Relaxed structures: P6/mmm SrAg5(0001) on P-4m2 AlInP2(100) [zincblende (110)]

4 cells of SrAg5(0001) on 5 of AlInP2(100), with [11-20] along [001]; the film is strained by +1.3% and −0.2% in the plane and −0.3% along its normal. The learned potential PET-MAD placed the film on the substrate, for up to three pairs of terminations. DFT then relaxed up to 6 Å on each side of the interface, with the rest of the substrate held and the rest of the film rigid, and the same atoms of each slab alone.

The interface (60 Ag, 25 Al, 25 In, 50 P and 12 Sr atoms), relaxed in r2SCAN+rVV10:
172
Lattice="0 5.688 0 -19.9981 0 0 0 0 44.8" pbc="T T F"
P -16.001 1.447 6.561
P -12.002 1.447 6.561
P -8.002 1.447 6.561
P -4.002 1.447 6.561
P -0.003 1.447 6.561
Al -18 2.474 7.235
Al -14.001 2.474 7.235
Al -10.001 2.474 7.235
Al -6.002 2.474 7.235
Al -2.002 2.474 7.235
In -15.997 0.021 8.686
In -11.997 0.021 8.686
In -7.998 0.021 8.686
In -3.998 0.021 8.686
In 0.002 0.021 8.686
P -17.998 4.163 8.854
P -13.998 4.163 8.854
P -9.999 4.163 8.854
P -5.999 4.163 8.854
P -2 4.163 8.854
P -15.997 1.526 10.773
P -11.998 1.526 10.773
P -7.998 1.526 10.773
P -3.999 1.526 10.773
P 0.001 1.526 10.773
Al -17.997 2.829 10.83
Al -13.997 2.829 10.83
Al -9.998 2.829 10.83
Al -5.998 2.829 10.83
Al -1.998 2.829 10.83
In -15.998 0 12.802
In -11.999 0 12.802
In -7.999 0 12.802
In -4 0 12.802
In 0 0 12.802
P -17.998 4.138 12.802
P -13.999 4.138 12.802
P -9.999 4.138 12.802
P -5.999 4.138 12.802
P -2 4.138 12.802
P -15.998 1.55 14.802
P -11.999 1.55 14.802
P -7.999 1.55 14.802
P -4 1.55 14.802
P 0 1.55 14.802
Al -17.998 2.844 14.802
Al -13.999 2.844 14.802
Al -9.999 2.844 14.802
Al -5.999 2.844 14.802
Al -2 2.844 14.802
In -15.998 0 16.802
In -11.999 0 16.802
In -7.999 0 16.802
In -4 0 16.802
In 0 0 16.802
P -17.998 4.138 16.802
P -13.999 4.138 16.802
P -9.999 4.138 16.802
P -5.999 4.138 16.802
P -2 4.138 16.802
P -15.998 1.55 18.802
P -11.999 1.55 18.802
P -7.999 1.55 18.802
P -4 1.55 18.802
P 0 1.55 18.802
Al -17.998 2.844 18.802
Al -13.999 2.844 18.802
Al -9.999 2.844 18.802
Al -5.999 2.844 18.802
Al -2 2.844 18.802
In -15.981 0.05 20.847
In -12.018 0.05 20.847
P -5.987 4.093 20.807
P -2.013 4.093 20.807
P -17.975 4.154 20.79
P -13.999 4.163 20.829
P -10.024 4.155 20.79
In -7.997 5.632 20.755
In -4 5.648 20.774
In -0.003 5.632 20.755
P -19.984 1.49 22.729
P -8.016 1.49 22.729
P -15.995 1.673 22.815
P -12.004 1.673 22.815
Al -6.004 2.725 22.759
Al -1.998 2.725 22.759
Al -18.042 2.894 22.805
Al -9.957 2.895 22.804
P -4.001 1.403 22.856
Al -14 3.029 22.938
In -4.002 5.318 24.707
In -7.8 0.046 24.783
In -0.203 0.045 24.783
In -16.385 0.24 24.845
In -11.616 0.241 24.845
P -6.086 3.754 24.866
P -1.918 3.753 24.866
P -18.13 4.034 24.876
P -9.871 4.035 24.875
P -14 4.455 24.891
Ag -7.399 2.127 26.74
Ag -0.606 2.128 26.739
Ag -17.36 2.238 26.724
Ag -10.639 2.237 26.724
Sr -14 1.852 26.836
Sr -4.002 2.536 26.906
Ag -5.753 5.394 26.925
Ag -2.249 5.394 26.924
Ag -15.519 4.64 27.053
Ag -12.481 4.639 27.053
Sr -18.848 5.047 27.616
Sr -9.152 5.046 27.617
Ag -16.427 0.775 29.106
Ag -11.573 0.776 29.105
Ag -6.513 3.679 29.142
Ag -1.489 3.679 29.141
Ag -4.001 5.145 29.131
Ag -6.506 0.871 29.249
Ag -1.496 0.872 29.249
Ag -18.999 2.219 29.206
Ag -9.001 2.219 29.206
Ag -16.477 3.535 29.294
Ag -11.523 3.535 29.295
Ag -14 4.992 29.365
Ag -5.647 5.047 31.446
Ag -2.353 5.047 31.446
Ag -17.34 2.133 31.473
Ag -10.659 2.131 31.473
Sr -13.999 2.207 31.525
Ag -7.324 2.237 31.478
Sr -4 2.222 31.484
Ag -0.677 2.239 31.478
Ag -15.75 5.081 31.489
Ag -12.249 5.082 31.489
Sr -19.031 5.032 31.691
Sr -8.967 5.03 31.691
Ag -16.501 0.78 33.751
Ag -11.498 0.78 33.75
Ag -6.502 0.78 33.751
Ag -1.5 0.78 33.75
Ag -18.999 2.207 33.75
Ag -9 2.207 33.75
Ag -16.498 3.624 33.75
Ag -11.501 3.624 33.751
Ag -6.499 3.624 33.75
Ag -1.502 3.624 33.751
Ag -13.999 5.051 33.75
Ag -4 5.051 33.75
Ag -17.327 2.206 35.999
Ag -10.668 2.208 35.999
Ag -7.328 2.206 35.999
Ag -0.669 2.208 35.999
Ag -15.668 5.053 35.999
Ag -12.327 5.05 35.999
Ag -5.669 5.053 35.999
Ag -2.328 5.05 35.999
Sr -13.997 2.205 36.121
Sr -3.998 2.205 36.121
Sr -18.997 5.049 36.121
Sr -8.998 5.049 36.121
Ag -16.506 0.783 38.245
Ag -11.506 0.786 38.245
Ag -6.507 0.783 38.245
Ag -1.507 0.786 38.245
Ag -19.004 2.208 38.231
Ag -9.005 2.208 38.231
Ag -16.505 3.63 38.245
Ag -11.507 3.627 38.245
Ag -6.506 3.63 38.245
Ag -1.508 3.627 38.245
Ag -14.004 5.051 38.231
Ag -4.005 5.051 38.231

The strained slab of P6/mmm SrAg5(0001) alone (60 Ag and 12 Sr atoms), relaxed in r2SCAN+rVV10:
72
Lattice="0 5.688 0 -19.9981 0 0 0 0 25.6" pbc="T T F"
Ag -17.305 2.2 7.148
Ag -10.693 2.207 7.147
Ag -7.305 2.205 7.147
Ag -0.694 2.204 7.147
Ag -15.696 5.045 7.148
Ag -12.302 5.041 7.147
Ag -5.691 5.039 7.147
Ag -2.308 5.038 7.147
Sr -13.997 2.199 7.409
Sr -3.999 2.195 7.411
Sr -18.999 5.045 7.41
Sr -8.996 5.049 7.409
Ag -16.498 0.777 9.44
Ag -11.498 0.778 9.437
Ag -6.499 0.777 9.437
Ag -1.499 0.776 9.437
Ag -18.998 2.199 9.431
Ag -8.999 2.2 9.43
Ag -16.497 3.621 9.439
Ag -11.499 3.622 9.44
Ag -6.499 3.621 9.44
Ag -1.5 3.62 9.44
Ag -13.998 5.044 9.428
Ag -3.999 5.043 9.431
Ag -17.325 2.198 11.694
Ag -10.669 2.198 11.694
Ag -7.325 2.197 11.694
Ag -0.672 2.197 11.694
Ag -15.668 5.042 11.694
Ag -12.326 5.043 11.694
Ag -5.671 5.043 11.694
Ag -2.325 5.042 11.694
Sr -13.996 2.197 11.764
Sr -3.997 2.198 11.764
Sr -18.996 5.041 11.765
Sr -8.997 5.042 11.763
Ag -16.498 0.773 13.968
Ag -11.496 0.774 13.968
Ag -6.499 0.773 13.968
Ag -1.497 0.774 13.968
Ag -18.996 2.201 13.968
Ag -8.997 2.201 13.968
Ag -16.495 3.618 13.968
Ag -11.498 3.617 13.968
Ag -6.496 3.618 13.968
Ag -1.499 3.617 13.968
Ag -13.996 5.045 13.968
Ag -3.997 5.045 13.968
Ag -17.324 2.2 16.217
Ag -10.665 2.202 16.216
Ag -7.325 2.2 16.217
Ag -0.666 2.202 16.216
Ag -15.665 5.046 16.216
Ag -12.324 5.044 16.217
Ag -5.666 5.046 16.216
Ag -2.325 5.044 16.217
Sr -13.995 2.199 16.338
Sr -3.995 2.199 16.338
Sr -18.994 5.043 16.338
Sr -8.995 5.043 16.338
Ag -19.001 2.201 18.449
Ag -9.002 2.201 18.449
Ag -14.001 5.045 18.449
Ag -4.002 5.045 18.449
Ag -16.503 0.777 18.463
Ag -11.503 0.78 18.463
Ag -6.504 0.777 18.463
Ag -1.504 0.78 18.463
Ag -16.502 3.624 18.463
Ag -11.504 3.621 18.463
Ag -6.503 3.624 18.463
Ag -1.505 3.621 18.463

The interface (60 Ag, 25 Al, 25 In, 50 P and 12 Sr atoms), relaxed in r2SCAN+rVV10:
172
Lattice="0 5.688 0 -19.9981 0 0 0 0 44.8" pbc="T T F"
P -18.003 3.938 6.597
P -14.004 3.938 6.597
P -10.004 3.938 6.597
P -6.004 3.938 6.597
P -2.005 3.938 6.597
In -16.004 5.266 7.179
In -12.005 5.266 7.179
In -8.005 5.266 7.179
In -4.005 5.266 7.179
In -0.006 5.266 7.179
P -15.999 1.528 8.735
P -11.999 1.528 8.735
P -8 1.528 8.735
P -4 1.528 8.735
P 0 1.528 8.735
Al -17.997 2.82 8.685
Al -13.998 2.82 8.685
Al -9.998 2.82 8.685
Al -5.999 2.82 8.685
Al -1.999 2.82 8.685
P -17.997 4.105 10.728
P -13.997 4.105 10.728
P -9.998 4.105 10.728
P -5.998 4.105 10.728
P -1.998 4.105 10.728
In -19.996 5.67 10.775
In -15.996 5.67 10.775
In -11.996 5.67 10.775
In -7.997 5.67 10.775
In -3.997 5.67 10.775
P -15.998 1.55 12.743
P -11.999 1.55 12.743
P -7.999 1.55 12.743
P -4 1.55 12.743
P 0 1.55 12.743
Al -17.998 2.844 12.743
Al -13.999 2.844 12.743
Al -9.999 2.844 12.743
Al -5.999 2.844 12.743
Al -2 2.844 12.743
In -15.998 0 14.743
In -11.999 0 14.743
In -7.999 0 14.743
In -4 0 14.743
In 0 0 14.743
P -17.998 4.138 14.743
P -13.999 4.138 14.743
P -9.999 4.138 14.743
P -5.999 4.138 14.743
P -2 4.138 14.743
P -15.998 1.55 16.743
P -11.999 1.55 16.743
P -7.999 1.55 16.743
P -4 1.55 16.743
P 0 1.55 16.743
Al -17.998 2.844 16.743
Al -13.999 2.844 16.743
Al -9.999 2.844 16.743
Al -5.999 2.844 16.743
Al -2 2.844 16.743
In -15.998 0 18.743
In -11.999 0 18.743
In -7.999 0 18.743
In -4 0 18.743
In 0 0 18.743
P -17.998 4.138 18.743
P -13.999 4.138 18.743
P -9.999 4.138 18.743
P -5.999 4.138 18.743
P -2 4.138 18.743
P -16 1.533 20.744
Al -17.999 2.818 20.715
Al -14.001 2.816 20.713
Al -9.988 2.844 20.74
Al -6.001 2.814 20.702
Al -2.012 2.847 20.74
P -11.989 1.535 20.759
P -8.005 1.532 20.778
P -3.996 1.534 20.778
P -0.012 1.537 20.76
P -6.003 4.181 22.618
P -17.954 4.108 22.691
P -14.047 4.101 22.691
P -9.976 4.155 22.736
P -2.028 4.167 22.732
In -19.95 5.634 22.744
In -12.049 5.624 22.736
In -15.998 0.015 22.766
In -7.981 0.051 22.86
In -4.027 0.055 22.861
Al -10.034 2.677 24.572
Al -1.98 2.689 24.564
Al -17.933 2.861 24.697
Al -14.058 2.855 24.7
Al -6.011 3.102 24.671
P -19.942 1.475 24.768
P -12.064 1.453 24.767
P -16 1.364 24.913
P -7.922 1.483 24.999
P -4.083 1.494 24.996
Ag -7.397 4.985 26.5
Ag -4.548 4.998 26.513
Ag -17.562 5.087 26.59
Ag -14.396 5.081 26.586
Ag -19.37 2.827 26.905
Ag -12.58 2.835 26.895
Ag -9.28 2.833 26.979
Ag -2.688 2.826 26.983
Sr -10.867 5.607 27.071
Sr -1.087 5.596 27.077
Sr -5.979 2.194 27.569
Sr -15.98 2.503 27.586
Ag -18.517 1.154 29.105
Ag -13.439 1.16 29.103
Ag -8.509 1.128 29.206
Ag -3.449 1.123 29.207
Ag -10.971 2.625 29.195
Ag -0.987 2.62 29.198
Ag -8.434 4.024 29.227
Ag -3.525 4.021 29.231
Ag -18.498 4.066 29.181
Ag -13.456 4.07 29.175
Ag -5.979 5.257 29.175
Ag -15.976 5.417 29.153
Ag -19.284 2.593 31.426
Ag -12.67 2.598 31.424
Ag -17.643 5.481 31.424
Ag -14.309 5.48 31.423
Ag -9.312 2.608 31.453
Ag -2.645 2.604 31.454
Ag -7.636 5.449 31.458
Ag -4.321 5.448 31.459
Sr -0.968 5.448 31.521
Sr -10.988 5.454 31.52
Sr -5.978 2.6 31.642
Sr -15.976 2.636 31.657
Ag -18.478 1.184 33.716
Ag -13.476 1.184 33.716
Ag -8.479 1.184 33.716
Ag -3.477 1.184 33.716
Ag -10.977 2.611 33.716
Ag -0.978 2.611 33.716
Ag -18.475 4.028 33.716
Ag -13.479 4.028 33.716
Ag -8.476 4.028 33.716
Ag -3.479 4.028 33.716
Ag -15.977 5.455 33.716
Ag -5.978 5.455 33.716
Ag -19.304 2.611 35.965
Ag -12.646 2.613 35.965
Ag -9.305 2.611 35.965
Ag -2.647 2.613 35.965
Ag -17.645 5.457 35.965
Ag -14.305 5.455 35.965
Ag -7.646 5.457 35.965
Ag -4.306 5.455 35.965
Sr -15.975 2.609 36.087
Sr -5.976 2.609 36.087
Sr -10.975 5.453 36.087
Sr -0.976 5.453 36.087
Ag -18.483 1.187 38.211
Ag -13.483 1.19 38.211
Ag -8.484 1.187 38.211
Ag -3.484 1.19 38.211
Ag -10.982 2.612 38.197
Ag -0.983 2.612 38.197
Ag -18.483 4.034 38.211
Ag -13.484 4.031 38.211
Ag -8.483 4.034 38.211
Ag -3.485 4.031 38.211
Ag -15.981 5.456 38.197
Ag -5.982 5.456 38.197

The interface (60 Ag, 25 Al, 25 In, 50 P and 12 Sr atoms), relaxed in r2SCAN+rVV10:
172
Lattice="0 5.688 0 -19.9981 0 0 0 0 46.08" pbc="T T F"
P -16.001 1.447 7.12
P -12.002 1.447 7.12
P -8.002 1.447 7.12
P -4.002 1.447 7.12
P -0.003 1.447 7.12
Al -18 2.474 7.794
Al -14.001 2.474 7.794
Al -10.001 2.474 7.794
Al -6.002 2.474 7.794
Al -2.002 2.474 7.794
In -15.997 0.021 9.245
In -11.997 0.021 9.245
In -7.998 0.021 9.245
In -3.998 0.021 9.245
In 0.002 0.021 9.245
P -17.998 4.163 9.412
P -13.998 4.163 9.412
P -9.999 4.163 9.412
P -5.999 4.163 9.412
P -2 4.163 9.412
P -15.997 1.526 11.331
P -11.998 1.526 11.331
P -7.998 1.526 11.331
P -3.999 1.526 11.331
P 0.001 1.526 11.331
Al -17.997 2.829 11.389
Al -13.997 2.829 11.389
Al -9.998 2.829 11.389
Al -5.998 2.829 11.389
Al -1.998 2.829 11.389
In -15.998 0 13.361
In -11.999 0 13.361
In -7.999 0 13.361
In -4 0 13.361
In 0 0 13.361
P -17.998 4.138 13.361
P -13.999 4.138 13.361
P -9.999 4.138 13.361
P -5.999 4.138 13.361
P -2 4.138 13.361
P -15.998 1.55 15.36
P -11.999 1.55 15.36
P -7.999 1.55 15.36
P -4 1.55 15.36
P 0 1.55 15.36
Al -17.998 2.844 15.36
Al -13.999 2.844 15.36
Al -9.999 2.844 15.36
Al -5.999 2.844 15.36
Al -2 2.844 15.36
In -15.998 0 17.36
In -11.999 0 17.36
In -7.999 0 17.36
In -4 0 17.36
In 0 0 17.36
P -17.998 4.138 17.36
P -13.999 4.138 17.36
P -9.999 4.138 17.36
P -5.999 4.138 17.36
P -2 4.138 17.36
P -15.998 1.55 19.36
P -11.999 1.55 19.36
P -7.999 1.55 19.36
P -4 1.55 19.36
P 0 1.55 19.36
Al -17.998 2.844 19.36
Al -13.999 2.844 19.36
Al -9.999 2.844 19.36
Al -5.999 2.844 19.36
Al -2 2.844 19.36
P -10.003 4.137 21.346
P -6 4.145 21.339
In -12.002 0.001 21.372
In -3.996 0.004 21.374
In -0.004 0.004 21.363
P -18.003 4.148 21.355
P -14.003 4.139 21.354
P -1.997 4.141 21.356
In -16.002 5.684 21.356
In -8.004 5.685 21.379
P -16.026 1.568 23.345
Al -9.966 2.834 23.334
Al -6.042 2.839 23.32
P -8.002 1.51 23.408
P -19.983 1.569 23.357
P -12.008 1.581 23.375
P -3.996 1.599 23.366
Al -14.016 2.845 23.352
Al -18.006 2.885 23.371
Al -1.986 2.865 23.366
In -12.008 5.576 25.222
In -4.02 5.619 25.226
P -9.968 4.096 25.307
P -6.037 4.104 25.289
In -19.876 5.684 25.321
In -16.12 5.657 25.28
P -14.097 4.089 25.35
P -1.93 4.133 25.357
In -8.006 0.014 25.499
P -18.007 3.956 25.484
Ag -18.102 1.992 27.282
Ag -15.506 3.238 27.416
Ag -0.705 3.225 27.441
Ag -10.524 3.21 27.544
Ag -5.632 3.175 27.535
Ag -5.576 0.405 27.621
Ag -10.642 0.439 27.67
Ag -8.101 1.69 27.671
Ag -13.107 4.722 27.698
Ag -3.079 4.743 27.715
Ag -15.621 0.499 27.882
Ag -0.567 0.488 27.887
Sr -18.094 4.965 29.604
Sr -13.092 1.754 29.773
Sr -3.105 1.755 29.789
Ag -19.648 2.165 29.831
Ag -16.547 2.168 29.825
Sr -8.098 4.757 29.753
Ag -9.807 1.941 29.892
Ag -6.377 1.927 29.878
Ag -14.779 4.545 29.903
Ag -1.409 4.546 29.915
Ag -11.419 4.575 29.878
Ag -4.792 4.58 29.87
Ag -15.621 0.461 32.044
Ag -10.605 0.429 32.108
Ag -5.596 0.426 32.109
Ag -0.573 0.46 32.052
Ag -8.096 1.842 32.113
Ag -18.095 1.883 32.122
Ag -13.104 4.706 32.138
Ag -3.097 4.705 32.137
Ag -15.606 3.288 32.191
Ag -10.602 3.28 32.178
Ag -5.596 3.277 32.173
Ag -0.589 3.286 32.196
Ag -19.764 1.867 34.396
Ag -16.431 1.867 34.395
Sr -13.098 1.867 34.396
Ag -9.765 1.867 34.396
Ag -6.432 1.867 34.395
Sr -3.099 1.867 34.396
Sr -18.098 4.711 34.396
Ag -14.764 4.711 34.396
Ag -11.431 4.711 34.395
Sr -8.098 4.711 34.396
Ag -4.765 4.711 34.396
Ag -1.432 4.711 34.395
Ag -15.601 0.443 36.669
Ag -10.6 0.445 36.666
Ag -5.601 0.443 36.669
Ag -0.601 0.445 36.666
Ag -18.096 1.869 36.673
Ag -8.097 1.869 36.673
Ag -15.6 3.289 36.666
Ag -10.601 3.287 36.669
Ag -5.601 3.289 36.666
Ag -0.602 3.287 36.669
Ag -13.096 4.713 36.673
Ag -3.097 4.713 36.673
Sr -13.097 1.871 38.726
Sr -3.098 1.871 38.726
Sr -18.096 4.715 38.726
Sr -8.097 4.715 38.726
Ag -19.786 1.87 38.965
Ag -16.415 1.873 38.965
Ag -9.787 1.87 38.965
Ag -6.416 1.873 38.965
Ag -14.786 4.714 38.965
Ag -11.415 4.717 38.965
Ag -4.787 4.714 38.965
Ag -1.416 4.717 38.965

The strained slab of P6/mmm SrAg5(0001) alone (60 Ag and 12 Sr atoms), relaxed in r2SCAN+rVV10:
72
Lattice="0 5.688 0 -19.9981 0 0 0 0 25.6" pbc="T T F"
Ag -15.607 0.435 7.138
Ag -10.606 0.436 7.14
Ag -5.608 0.435 7.138
Ag -0.607 0.436 7.14
Ag -15.606 3.28 7.14
Ag -10.607 3.279 7.138
Ag -5.607 3.28 7.14
Ag -0.608 3.279 7.138
Ag -18.105 1.858 7.154
Ag -8.106 1.858 7.154
Ag -13.106 4.702 7.154
Ag -3.107 4.702 7.154
Sr -13.1 1.855 9.26
Sr -3.101 1.855 9.26
Sr -18.1 4.699 9.26
Sr -8.101 4.699 9.26
Ag -19.772 1.859 9.385
Ag -16.43 1.856 9.385
Ag -9.773 1.859 9.385
Ag -6.431 1.856 9.385
Ag -14.773 4.703 9.385
Ag -11.43 4.7 9.385
Ag -4.774 4.703 9.385
Ag -1.431 4.7 9.385
Ag -15.6 0.431 11.635
Ag -10.603 0.432 11.634
Ag -5.601 0.431 11.635
Ag -0.604 0.432 11.634
Ag -18.1 1.859 11.632
Ag -8.101 1.859 11.632
Ag -15.603 3.276 11.634
Ag -10.601 3.275 11.635
Ag -5.604 3.276 11.634
Ag -0.602 3.275 11.635
Ag -13.101 4.703 11.632
Ag -3.102 4.703 11.632
Ag -19.765 1.855 13.892
Ag -16.432 1.855 13.892
Sr -13.099 1.855 13.892
Ag -9.766 1.855 13.892
Ag -6.433 1.855 13.892
Sr -3.1 1.855 13.892
Sr -18.099 4.699 13.892
Ag -14.765 4.699 13.892
Ag -11.432 4.699 13.892
Sr -8.1 4.699 13.892
Ag -4.766 4.699 13.892
Ag -1.433 4.699 13.892
Ag -15.602 0.431 16.165
Ag -10.601 0.433 16.163
Ag -5.603 0.431 16.165
Ag -0.602 0.433 16.163
Ag -18.096 1.857 16.17
Ag -8.098 1.857 16.17
Ag -15.601 3.277 16.163
Ag -10.602 3.275 16.165
Ag -5.602 3.277 16.163
Ag -0.603 3.275 16.165
Ag -13.097 4.701 16.17
Ag -3.098 4.701 16.17
Sr -13.098 1.859 18.223
Sr -3.099 1.859 18.223
Sr -18.097 4.703 18.223
Sr -8.098 4.703 18.223
Ag -19.787 1.858 18.461
Ag -16.416 1.861 18.462
Ag -9.788 1.858 18.461
Ag -6.417 1.861 18.462
Ag -14.787 4.702 18.461
Ag -11.416 4.705 18.462
Ag -4.788 4.702 18.461
Ag -1.417 4.705 18.462
